Relaxed crystal structures

LiNi4O8 (C2/m), relaxed in r2SCAN+U:
{"group": "C2/m", "cell": {"a": 9.755, "b": 5.533, "c": 5.92, "beta": 124.07}, "sites": [["Li", "2d", 0, 0.5, 0.5], ["Ni", "2a", 0, 0, 0], ["Ni", "2b", 0, 0.5, 0], ["Ni", "4e", 0.25, 0.25, 0], ["O", "4i", 0.254, 0, 0.2111], ["O", "4i", 0.7317, 0, 0.1939], ["O", "8j", 0.9795, 0.2526, 0.1927]]}
